Relaxed structures: P63/mmc Mg(10-11) on P-31m BaSb2O6(11-20)

6 cells of Mg(10-11) on 2 of BaSb2O6(11-20), with [1-210] along [1-100]; the film is strained by −2.4% and −2.4% in the plane and +1.7% along its normal. The learned potential PET-MAD placed the film on the substrate, for up to three pairs of terminations. DFT then relaxed up to 6 Å on each side of the interface, with the rest of the substrate held and the rest of the film rigid, and the same atoms of each slab alone.

The interface (Ba14Mg60O84Sb28), relaxed in r2SCAN+rVV10:
186
Lattice="0 9.2031 0 -11.5167 0 0 0 0 43.2" pbc="T T F"
O -7.542 1.765 6.623
O -1.783 1.765 6.623
O -7.548 7.436 6.62
O -1.79 7.436 6.62
O -6.993 4.601 7.439
O -1.235 4.601 7.439
Ba -5.898 9.2 7.648
Ba -0.139 9.2 7.648
Sb -8.222 3.063 7.749
Sb -2.463 3.063 7.749
Sb -8.223 6.137 7.748
Sb -2.464 6.137 7.748
O -9.511 4.6 7.821
O -3.752 4.6 7.821
O -9.653 1.932 8.687
O -3.894 1.932 8.687
O -9.652 7.271 8.686
O -3.894 7.271 8.686
O -7.368 2.797 9.496
O -1.61 2.797 9.496
O -7.368 6.406 9.493
O -1.61 6.406 9.493
O -7.522 0 9.742
O -1.764 0 9.742
Ba -11.333 4.601 10.167
Ba -5.575 4.601 10.167
Sb -8.639 1.539 10.378
Sb -2.88 1.539 10.378
Sb -8.638 7.663 10.377
Sb -2.88 7.663 10.377
O -9.797 -0.001 10.915
O -4.039 -0.001 10.915
O -9.763 2.828 11.401
O -4.005 2.828 11.401
O -9.763 6.376 11.401
O -4.005 6.376 11.401
O -7.517 1.768 12.021
O -1.758 1.768 12.021
O -7.517 7.435 12.021
O -1.758 7.435 12.021
O -7.517 4.602 12.428
O -1.758 4.602 12.428
Ba -5.758 0 13.042
Ba 0 0 13.042
Sb -8.637 3.068 13.042
Sb -2.879 3.068 13.042
Sb -8.637 6.135 13.042
Sb -2.879 6.135 13.042
O -9.758 4.602 13.657
O -4 4.602 13.657
O -9.758 1.768 14.063
O -4 1.768 14.063
O -9.758 7.435 14.063
O -4 7.435 14.063
O -7.517 2.833 14.678
O -1.758 2.833 14.678
O -7.517 6.37 14.678
O -1.758 6.37 14.678
O -7.517 0 15.084
O -1.758 0 15.084
Sb -8.637 1.534 15.699
Sb -2.879 1.534 15.699
Ba -5.758 4.602 15.699
Ba 0 4.602 15.699
Sb -8.637 7.669 15.699
Sb -2.879 7.669 15.699
O -9.758 0 16.314
O -4 0 16.314
O -9.758 2.833 16.72
O -4 2.833 16.72
O -9.758 6.37 16.72
O -4 6.37 16.72
O -7.517 1.768 17.335
O -1.758 1.768 17.335
O -7.517 7.435 17.335
O -1.758 7.435 17.335
O -7.517 4.602 17.741
O -1.758 4.602 17.741
Ba -5.758 0 18.356
Ba 0 0 18.356
Sb -8.637 3.068 18.356
Sb -2.879 3.068 18.356
Sb -8.637 6.135 18.356
Sb -2.879 6.135 18.356
O -9.758 4.602 18.97
O -4 4.602 18.97
O -9.675 1.714 19.375
O -3.985 1.769 19.412
O -3.988 7.434 19.409
O -9.68 7.487 19.375
O -7.48 2.874 19.975
O -1.754 2.854 19.995
O -7.494 6.32 19.983
O -1.757 6.348 19.996
O -1.728 9.201 20.412
O -7.374 9.196 20.529
Sb -2.841 1.546 21.017
Sb -8.551 1.569 21.034
Sb -8.564 7.632 21.038
Sb -2.846 7.657 21.015
Ba -11.51 4.604 21.074
Ba -5.82 4.599 21.185
O -9.609 0.006 21.653
O -3.912 0.001 21.677
O -9.814 2.757 21.989
O -9.851 6.482 22.007
O -4.026 2.718 22.167
O -4.035 6.486 22.162
O -1.664 1.798 22.604
O -7.456 1.965 22.631
O -7.466 7.212 22.629
O -1.675 7.401 22.606
O -2.041 4.601 23.095
Ba -11.403 9.187 23.399
Ba -5.85 9.189 23.372
O -7.187 4.583 23.652
Sb -2.847 2.924 23.781
Sb -8.812 3.126 23.805
Sb -8.826 6.073 23.813
Sb -2.858 6.275 23.779
O -4.393 4.578 25.314
Mg -6.331 4.582 25.396
O -11.435 1.424 25.647
O -5.065 1.506 25.649
O -5.068 7.649 25.648
O -11.44 7.718 25.639
O -11.255 4.57 25.847
Mg -0.744 3.027 26.333
Mg -0.746 6.114 26.326
Mg -6.792 1.642 26.528
Mg -4.063 3.004 26.532
Mg -4.064 6.151 26.533
Mg -6.796 7.521 26.525
Mg -0.875 9.172 26.545
Mg -9.75 1.49 26.637
Mg -9.753 7.654 26.628
Mg -4.194 9.178 26.554
Mg -9.594 4.571 26.806
Mg -2.283 1.519 28.806
Mg -2.249 4.572 28.789
Mg -2.282 7.625 28.805
Mg -8.024 9.175 28.84
Mg -8.005 3.039 28.888
Mg -8.004 6.107 28.883
Mg -5.332 4.573 29.094
Mg -5.327 1.506 29.282
Mg -11.046 3.021 29.285
Mg -11.046 6.124 29.283
Mg -5.327 7.64 29.281
Mg -11.061 9.173 29.3
Mg -9.273 1.504 31.296
Mg -3.514 3.038 31.296
Mg -9.273 4.572 31.296
Mg -3.514 6.105 31.296
Mg -9.273 7.639 31.296
Mg -3.514 9.173 31.296
Mg -0.829 1.506 31.685
Mg -6.587 3.04 31.685
Mg -0.829 4.574 31.685
Mg -6.587 6.107 31.685
Mg -0.829 7.641 31.685
Mg -6.587 9.175 31.685
Mg -4.787 1.506 33.755
Mg -10.546 3.04 33.755
Mg -4.787 4.574 33.755
Mg -10.546 6.108 33.755
Mg -4.787 7.642 33.755
Mg -10.546 9.176 33.755
Mg -7.852 1.51 34.15
Mg -2.094 3.043 34.15
Mg -7.852 4.577 34.15
Mg -2.094 6.111 34.15
Mg -7.852 7.645 34.15
Mg -2.094 9.179 34.15
Mg -0.303 1.508 36.257
Mg -6.061 3.042 36.257
Mg -0.303 4.576 36.257
Mg -6.061 6.11 36.257
Mg -0.303 7.644 36.257
Mg -6.061 9.178 36.257
Mg -3.389 1.512 36.587
Mg -9.148 3.046 36.587
Mg -3.389 4.58 36.587
Mg -9.148 6.114 36.587
Mg -3.389 7.648 36.587
Mg -9.148 9.182 36.587

The strained slab of P63/mmc Mg(10-11) alone (Mg60), relaxed in r2SCAN+rVV10:
60
Lattice="0 9.2031 0 -11.5167 0 0 0 0 24" pbc="T T F"
Mg -6.731 1.553 6.904
Mg -0.969 3 6.907
Mg -6.728 4.621 6.91
Mg -0.969 6.067 6.907
Mg -6.732 7.687 6.904
Mg -0.972 9.134 6.905
Mg -4.056 0.001 7.228
Mg -9.813 1.472 7.227
Mg -4.054 3.066 7.23
Mg -9.81 4.54 7.232
Mg -4.053 6.136 7.229
Mg -9.812 7.608 7.226
Mg -2.267 1.498 9.34
Mg -8.025 3.045 9.342
Mg -2.265 4.564 9.344
Mg -8.026 6.115 9.344
Mg -2.267 7.632 9.343
Mg -8.024 9.183 9.342
Mg -5.333 1.508 9.734
Mg -11.091 3.028 9.733
Mg -5.332 4.576 9.733
Mg -11.091 6.097 9.733
Mg -5.332 7.644 9.732
Mg -11.09 9.164 9.73
Mg -9.293 1.5 11.806
Mg -3.535 3.034 11.806
Mg -9.293 4.568 11.806
Mg -3.535 6.102 11.806
Mg -9.293 7.636 11.806
Mg -3.535 9.17 11.806
Mg -0.849 1.503 12.195
Mg -6.607 3.037 12.195
Mg -0.849 4.57 12.195
Mg -6.607 6.104 12.195
Mg -0.849 7.638 12.195
Mg -6.607 9.172 12.195
Mg -4.808 1.503 14.265
Mg -10.566 3.037 14.265
Mg -4.808 4.571 14.265
Mg -10.566 6.105 14.265
Mg -4.808 7.638 14.265
Mg -10.566 9.172 14.265
Mg -7.873 1.506 14.66
Mg -2.114 3.04 14.66
Mg -7.873 4.574 14.66
Mg -2.114 6.108 14.66
Mg -7.873 7.642 14.66
Mg -2.114 9.175 14.66
Mg -0.323 1.505 16.767
Mg -6.082 3.039 16.767
Mg -0.323 4.573 16.767
Mg -6.082 6.107 16.767
Mg -0.323 7.641 16.767
Mg -6.082 9.174 16.767
Mg -3.41 1.509 17.096
Mg -9.168 3.043 17.096
Mg -3.41 4.577 17.096
Mg -9.168 6.111 17.096
Mg -3.41 7.644 17.096
Mg -9.168 9.178 17.096
